Relaxed structures from a DFT study of PhEt adsorbed on Mo(111)

They can include metastable forms and reference structures, such as a clean host or a free molecule. Learned potentials proposed many of the starting structures, and made any amorphous part.

A slab (C8H10Mo84), relaxed in rev-vdW-DF2 with the first 42 atoms held:
102
Lattice="11.7814 0 0 -5.8907 10.203 0 0 0 27.5" pbc="T T F"
Mo 9.257 0.486 6
Mo 1.683 1.943 6
Mo 5.891 3.401 6
Mo -1.683 4.859 6
Mo 2.525 6.316 6
Mo 6.732 7.774 6
Mo -0.841 9.231 6
Mo 6.732 0.972 6.909
Mo -0.841 2.429 6.909
Mo 3.366 3.887 6.909
Mo 7.574 5.344 6.909
Mo 0 6.802 6.909
Mo 4.208 8.26 6.909
Mo -3.366 9.717 6.909
Mo 0 0 7.818
Mo 4.208 1.458 7.818
Mo 8.415 2.915 7.818
Mo 0.842 4.373 7.818
Mo 5.049 5.83 7.818
Mo -2.525 7.288 7.818
Mo 1.683 8.745 7.818
Mo 9.257 0.486 8.727
Mo 1.683 1.943 8.727
Mo 5.891 3.401 8.727
Mo -1.683 4.859 8.727
Mo 2.525 6.316 8.727
Mo 6.732 7.774 8.727
Mo -0.841 9.231 8.727
Mo 6.732 0.972 9.636
Mo -0.841 2.429 9.636
Mo 3.366 3.887 9.636
Mo 7.574 5.344 9.636
Mo 0 6.802 9.636
Mo 4.208 8.26 9.636
Mo -3.366 9.717 9.636
Mo 0 0 10.545
Mo 4.208 1.458 10.545
Mo 8.415 2.915 10.545
Mo 0.842 4.373 10.545
Mo 5.049 5.83 10.545
Mo -2.525 7.288 10.545
Mo 1.683 8.745 10.545
Mo 9.254 0.485 11.471
Mo 1.683 1.946 11.464
Mo 5.891 3.397 11.469
Mo -1.686 4.857 11.468
Mo 2.521 6.316 11.458
Mo 6.731 7.777 11.464
Mo -0.839 9.231 11.471
Mo 6.725 0.979 12.376
Mo -0.855 2.429 12.392
Mo 3.371 3.875 12.383
Mo 7.57 5.336 12.387
Mo 0.003 6.801 12.384
Mo 4.204 8.254 12.381
Mo -3.364 9.721 12.395
Mo 0 0.001 13.295
Mo 4.236 1.454 13.303
Mo 8.385 2.889 13.303
Mo 0.836 4.367 13.287
Mo 5.043 5.833 13.267
Mo -2.538 7.285 13.292
Mo 1.673 8.767 13.302
Mo 9.249 0.487 14.23
Mo 5.879 3.414 14.229
Mo 2.523 6.296 14.238
Mo -0.85 9.233 14.228
Mo 1.685 1.941 14.255
Mo -1.693 4.852 14.255
Mo 6.718 7.778 14.259
Mo -0.866 2.423 15.019
Mo 3.366 3.884 15.017
Mo 7.553 5.339 15.019
Mo 0.007 6.806 15.013
Mo 4.191 8.251 15.023
Mo -3.354 9.721 15.027
Mo 6.733 0.939 15.151
Mo 0.012 0.001 15.739
Mo 0.829 4.365 15.735
Mo -2.542 7.267 15.732
Mo 8.406 3.022 15.85
Mo 5.003 5.868 15.772
Mo 1.73 8.597 15.804
Mo 4.143 1.53 15.85
C 6.979 0.241 17.247
C 5.566 0.539 17.432
C 7.89 1.358 17.436
H 8.95 1.093 17.532
H -0.982 9.869 17.529
H 1.443 9.449 17.677
H 4.35 4.942 17.796
H 6.104 5.539 17.79
C 7.441 2.596 18.038
C 5.142 1.779 18.051
C 6.08 2.781 18.376
C 5.242 5.204 18.414
H 4.164 1.81 18.547
H 8.182 3.238 18.53
H 4.958 6.042 19.067
C 5.666 3.963 19.214
H 4.826 3.668 19.865
H 6.501 4.247 19.875

A slab (C8H10Mo84), relaxed in rev-vdW-DF2 with the first 42 atoms held:
102
Lattice="11.7814 0 0 -5.8907 10.203 0 0 0 27.5" pbc="T T F"
Mo 9.257 0.486 6
Mo 1.683 1.943 6
Mo 5.891 3.401 6
Mo -1.683 4.859 6
Mo 2.525 6.316 6
Mo 6.732 7.774 6
Mo -0.841 9.231 6
Mo 6.732 0.972 6.909
Mo -0.841 2.429 6.909
Mo 3.366 3.887 6.909
Mo 7.574 5.344 6.909
Mo 0 6.802 6.909
Mo 4.208 8.26 6.909
Mo -3.366 9.717 6.909
Mo 0 0 7.818
Mo 4.208 1.458 7.818
Mo 8.415 2.915 7.818
Mo 0.842 4.373 7.818
Mo 5.049 5.83 7.818
Mo -2.525 7.288 7.818
Mo 1.683 8.745 7.818
Mo 9.257 0.486 8.727
Mo 1.683 1.943 8.727
Mo 5.891 3.401 8.727
Mo -1.683 4.859 8.727
Mo 2.525 6.316 8.727
Mo 6.732 7.774 8.727
Mo -0.841 9.231 8.727
Mo 6.732 0.972 9.636
Mo -0.841 2.429 9.636
Mo 3.366 3.887 9.636
Mo 7.574 5.344 9.636
Mo 0 6.802 9.636
Mo 4.208 8.26 9.636
Mo -3.366 9.717 9.636
Mo 0 0 10.545
Mo 4.208 1.458 10.545
Mo 8.415 2.915 10.545
Mo 0.842 4.373 10.545
Mo 5.049 5.83 10.545
Mo -2.525 7.288 10.545
Mo 1.683 8.745 10.545
Mo 9.261 0.485 11.472
Mo 1.681 1.939 11.471
Mo 5.89 3.402 11.462
Mo -1.683 4.859 11.466
Mo 2.529 6.318 11.463
Mo 6.732 7.78 11.473
Mo -0.843 9.231 11.463
Mo 6.734 0.97 12.391
Mo -0.843 2.421 12.404
Mo 3.363 3.881 12.389
Mo 7.569 5.346 12.396
Mo -0.001 6.796 12.386
Mo 4.211 8.26 12.41
Mo -3.37 9.714 12.406
Mo 4.203 1.454 13.287
Mo 8.414 2.916 13.286
Mo 0.828 4.364 13.281
Mo 5.042 5.838 13.289
Mo -2.529 7.301 13.293
Mo 1.691 8.738 13.293
Mo 5.887 10.201 13.317
Mo 1.661 1.921 14.235
Mo 9.277 0.475 14.25
Mo 5.888 3.404 14.284
Mo -1.694 4.872 14.26
Mo 2.502 6.295 14.257
Mo 6.718 7.804 14.26
Mo -0.828 9.236 14.264
Mo 6.749 0.959 15.013
Mo -0.862 2.435 15.028
Mo 3.342 3.876 15.009
Mo 7.57 5.365 15.017
Mo -0.001 6.788 15.019
Mo 4.196 8.247 15.05
Mo -3.357 9.721 15.043
Mo 4.236 1.48 15.728
Mo 8.372 2.929 15.726
Mo 5.036 5.794 15.729
Mo -2.51 7.284 15.734
Mo 1.653 8.726 15.737
Mo 0.844 4.399 15.761
Mo -0.009 0.025 16.044
H 1.602 3.075 17.487
H -0.134 3.501 17.885
C 5.518 8.858 17.949
H 3.456 9.574 17.949
C 4.511 9.857 17.94
C 1.344 0.408 17.962
H 2.4 0.689 18.007
C 10.761 1.024 17.953
C 0.347 1.42 17.985
H 9.98 1.789 17.998
H 5.239 7.802 17.979
H -4.121 8.472 17.976
C -4.901 9.236 17.955
C 0.731 2.861 18.167
C 1.164 3.203 19.597
H 1.439 4.266 19.669
H 2.037 2.604 19.894
H 0.352 3.005 20.311

A slab (C8H10Mo84), relaxed in rev-vdW-DF2 with the first 42 atoms held:
102
Lattice="11.7814 0 0 -5.8907 10.203 0 0 0 27.5" pbc="T T F"
Mo 9.257 0.486 6
Mo 1.683 1.943 6
Mo 5.891 3.401 6
Mo -1.683 4.859 6
Mo 2.525 6.316 6
Mo 6.732 7.774 6
Mo -0.841 9.231 6
Mo 6.732 0.972 6.909
Mo -0.841 2.429 6.909
Mo 3.366 3.887 6.909
Mo 7.574 5.344 6.909
Mo 0 6.802 6.909
Mo 4.208 8.26 6.909
Mo -3.366 9.717 6.909
Mo 0 0 7.818
Mo 4.208 1.458 7.818
Mo 8.415 2.915 7.818
Mo 0.842 4.373 7.818
Mo 5.049 5.83 7.818
Mo -2.525 7.288 7.818
Mo 1.683 8.745 7.818
Mo 9.257 0.486 8.727
Mo 1.683 1.943 8.727
Mo 5.891 3.401 8.727
Mo -1.683 4.859 8.727
Mo 2.525 6.316 8.727
Mo 6.732 7.774 8.727
Mo -0.841 9.231 8.727
Mo 6.732 0.972 9.636
Mo -0.841 2.429 9.636
Mo 3.366 3.887 9.636
Mo 7.574 5.344 9.636
Mo 0 6.802 9.636
Mo 4.208 8.26 9.636
Mo -3.366 9.717 9.636
Mo 0 0 10.545
Mo 4.208 1.458 10.545
Mo 8.415 2.915 10.545
Mo 0.842 4.373 10.545
Mo 5.049 5.83 10.545
Mo -2.525 7.288 10.545
Mo 1.683 8.745 10.545
Mo 9.257 0.483 11.469
Mo 1.68 1.941 11.463
Mo 5.891 3.404 11.465
Mo -1.683 4.858 11.455
Mo 2.528 6.318 11.466
Mo 6.728 7.778 11.467
Mo -0.838 9.231 11.464
Mo 6.735 0.962 12.391
Mo -0.844 2.426 12.401
Mo 3.371 3.887 12.388
Mo 7.575 5.341 12.402
Mo 0 6.796 12.398
Mo 4.202 8.255 12.389
Mo -3.372 9.713 12.389
Mo 11.765 0.017 13.309
Mo 4.206 1.457 13.291
Mo 8.412 2.911 13.278
Mo 0.841 4.368 13.269
Mo 5.068 5.83 13.312
Mo -2.527 7.289 13.27
Mo 1.663 8.725 13.307
Mo 1.676 1.952 14.248
Mo -1.69 4.855 14.165
Mo -0.859 9.216 14.231
Mo 9.235 0.481 14.266
Mo 5.906 3.397 14.254
Mo 2.518 6.31 14.255
Mo 6.731 7.783 14.26
Mo 6.709 0.948 15.018
Mo 3.389 3.886 15.007
Mo 4.189 8.256 15.021
Mo -3.376 9.738 15.014
Mo -0.853 2.447 15.116
Mo 7.593 5.342 15.114
Mo -0.03 6.764 15.117
Mo 4.198 1.458 15.739
Mo 8.404 2.905 15.772
Mo 0.865 4.364 15.756
Mo 5.014 5.848 15.76
Mo -2.535 7.293 15.766
Mo 1.702 8.77 15.789
Mo 5.884 10.164 15.756
H 0.122 8.983 17.415
C -1.947 3.452 17.538
C -0.563 3.914 17.52
C 8.763 4.416 17.544
C -0.26 5.338 17.509
C -2.72 5.85 17.535
C -1.341 6.346 17.542
H 9.656 2.507 18.069
H 0.149 3.276 18.063
H 7.847 4.131 18.078
H 0.637 5.616 18.08
H -3.437 6.458 18.109
H 1.084 7.639 18.209
C 0.211 8.309 18.304
H -1.94 8.258 18.373
C -1.101 7.541 18.473
H 0.4 8.969 19.164
H -1.158 7.165 19.514

A slab (C8H10Mo84), relaxed in rev-vdW-DF2 with the first 42 atoms held:
102
Lattice="11.7814 0 0 -5.8907 10.203 0 0 0 27.5" pbc="T T F"
Mo 9.257 0.486 6
Mo 1.683 1.943 6
Mo 5.891 3.401 6
Mo -1.683 4.859 6
Mo 2.525 6.316 6
Mo 6.732 7.774 6
Mo -0.841 9.231 6
Mo 6.732 0.972 6.909
Mo -0.841 2.429 6.909
Mo 3.366 3.887 6.909
Mo 7.574 5.344 6.909
Mo 0 6.802 6.909
Mo 4.208 8.26 6.909
Mo -3.366 9.717 6.909
Mo 0 0 7.818
Mo 4.208 1.458 7.818
Mo 8.415 2.915 7.818
Mo 0.842 4.373 7.818
Mo 5.049 5.83 7.818
Mo -2.525 7.288 7.818
Mo 1.683 8.745 7.818
Mo 9.257 0.486 8.727
Mo 1.683 1.943 8.727
Mo 5.891 3.401 8.727
Mo -1.683 4.859 8.727
Mo 2.525 6.316 8.727
Mo 6.732 7.774 8.727
Mo -0.841 9.231 8.727
Mo 6.732 0.972 9.636
Mo -0.841 2.429 9.636
Mo 3.366 3.887 9.636
Mo 7.574 5.344 9.636
Mo 0 6.802 9.636
Mo 4.208 8.26 9.636
Mo -3.366 9.717 9.636
Mo 0 0 10.545
Mo 4.208 1.458 10.545
Mo 8.415 2.915 10.545
Mo 0.842 4.373 10.545
Mo 5.049 5.83 10.545
Mo -2.525 7.288 10.545
Mo 1.683 8.745 10.545
Mo 9.258 0.487 11.463
Mo 1.683 1.941 11.463
Mo 5.892 3.403 11.463
Mo -1.685 4.865 11.472
Mo 2.524 6.316 11.464
Mo 6.737 7.772 11.473
Mo -0.844 9.227 11.471
Mo 6.73 0.965 12.393
Mo -0.844 2.428 12.391
Mo 3.363 3.885 12.386
Mo 7.574 5.343 12.409
Mo -0.003 6.799 12.404
Mo 4.213 8.258 12.394
Mo -3.367 9.705 12.407
Mo 4.191 1.45 13.29
Mo 8.409 2.92 13.287
Mo 0.834 4.383 13.281
Mo 5.058 5.823 13.296
Mo -2.528 7.285 13.317
Mo 1.68 8.743 13.285
Mo -5.887 10.201 13.29
Mo -1.693 4.881 14.242
Mo -0.866 9.208 14.246
Mo 9.253 0.483 14.286
Mo 1.668 1.964 14.257
Mo 5.877 3.384 14.263
Mo 2.538 6.313 14.261
Mo 6.76 7.764 14.258
Mo 6.705 0.958 15.01
Mo -0.847 2.446 15.015
Mo 3.348 3.884 15.021
Mo 0.013 6.808 15.024
Mo 4.221 8.246 15.015
Mo -3.377 9.723 15.045
Mo 7.566 5.327 15.051
Mo 11.743 0.018 15.73
Mo 4.193 1.478 15.732
Mo 8.405 2.871 15.726
Mo 5.026 5.813 15.737
Mo 1.704 8.763 15.726
Mo 0.854 4.346 15.763
Mo -2.512 7.276 16.045
H -0.671 4.359 17.501
H 0.565 5.656 17.878
C -3.522 8.273 17.949
C -2.155 8.651 17.941
H 8.65 4.855 18.009
C -2.852 5.912 17.964
C -1.479 6.275 17.986
H 6.861 6.604 17.974
C -3.87 6.902 17.953
C -1.144 7.66 17.952
H -0.092 7.958 17.997
H -4.3 9.039 17.978
H -1.878 9.708 17.951
C -0.419 5.226 18.171
C -0.33 4.697 19.607
H 0.455 3.931 19.683
H -1.282 4.242 19.915
H -0.094 5.508 20.31

A slab (C8H10Mo84), relaxed in rev-vdW-DF2 with the first 42 atoms held:
102
Lattice="11.7814 0 0 -5.8907 10.203 0 0 0 27.5" pbc="T T F"
Mo 9.257 0.486 6
Mo 1.683 1.943 6
Mo 5.891 3.401 6
Mo -1.683 4.859 6
Mo 2.525 6.316 6
Mo 6.732 7.774 6
Mo -0.841 9.231 6
Mo 6.732 0.972 6.909
Mo -0.841 2.429 6.909
Mo 3.366 3.887 6.909
Mo 7.574 5.344 6.909
Mo 0 6.802 6.909
Mo 4.208 8.26 6.909
Mo -3.366 9.717 6.909
Mo 0 0 7.818
Mo 4.208 1.458 7.818
Mo 8.415 2.915 7.818
Mo 0.842 4.373 7.818
Mo 5.049 5.83 7.818
Mo -2.525 7.288 7.818
Mo 1.683 8.745 7.818
Mo 9.257 0.486 8.727
Mo 1.683 1.943 8.727
Mo 5.891 3.401 8.727
Mo -1.683 4.859 8.727
Mo 2.525 6.316 8.727
Mo 6.732 7.774 8.727
Mo -0.841 9.231 8.727
Mo 6.732 0.972 9.636
Mo -0.841 2.429 9.636
Mo 3.366 3.887 9.636
Mo 7.574 5.344 9.636
Mo 0 6.802 9.636
Mo 4.208 8.26 9.636
Mo -3.366 9.717 9.636
Mo 0 0 10.545
Mo 4.208 1.458 10.545
Mo 8.415 2.915 10.545
Mo 0.842 4.373 10.545
Mo 5.049 5.83 10.545
Mo -2.525 7.288 10.545
Mo 1.683 8.745 10.545
Mo 9.255 0.485 11.456
Mo 1.687 1.944 11.467
Mo 5.888 3.404 11.469
Mo -1.683 4.858 11.464
Mo 2.528 6.314 11.465
Mo 6.728 7.774 11.468
Mo -0.844 9.233 11.463
Mo 6.732 0.969 12.402
Mo -0.843 2.421 12.394
Mo 3.368 3.881 12.389
Mo 7.566 5.34 12.395
Mo -0.001 6.793 12.385
Mo 4.207 8.257 12.402
Mo -3.368 9.718 12.393
Mo 11.776 0 13.277
Mo 4.228 1.452 13.309
Mo 8.409 2.913 13.277
Mo 0.828 4.357 13.297
Mo 5.037 5.852 13.312
Mo -2.537 7.287 13.296
Mo 1.678 8.739 13.267
Mo 9.251 0.468 14.168
Mo 1.682 1.927 14.245
Mo -1.706 4.853 14.243
Mo -0.835 9.222 14.243
Mo 5.896 3.404 14.271
Mo 2.506 6.309 14.254
Mo 6.712 7.804 14.259
Mo 3.358 3.878 15.015
Mo 7.558 5.361 15.022
Mo -0.031 6.776 15.008
Mo -3.347 9.714 15.022
Mo 6.758 0.956 15.12
Mo -0.864 2.421 15.069
Mo 4.195 8.281 15.125
Mo 0.863 4.399 15.749
Mo -2.537 7.277 15.746
Mo -0.011 0.02 15.827
Mo 4.18 1.467 15.755
Mo 8.431 2.906 15.774
Mo 5.039 5.789 15.758
Mo 1.651 8.704 15.757
H 1.051 0.865 17.432
C 8.166 1.416 17.54
C 2.986 9.197 17.54
C 1.931 10.196 17.526
C 10.614 0.82 17.635
C 9.556 1.827 17.578
C 4.386 9.622 17.563
H 0.182 3.264 17.829
H 7.456 2.064 18.072
H 9.765 2.767 18.103
H 2.773 8.274 18.098
H 5.067 8.935 18.083
H 1.008 9.936 18.059
C 0.213 1.118 18.188
C 0.477 2.549 18.629
H 1.543 2.708 18.844
H 0.434 0.422 19.016
H -0.108 2.806 19.524
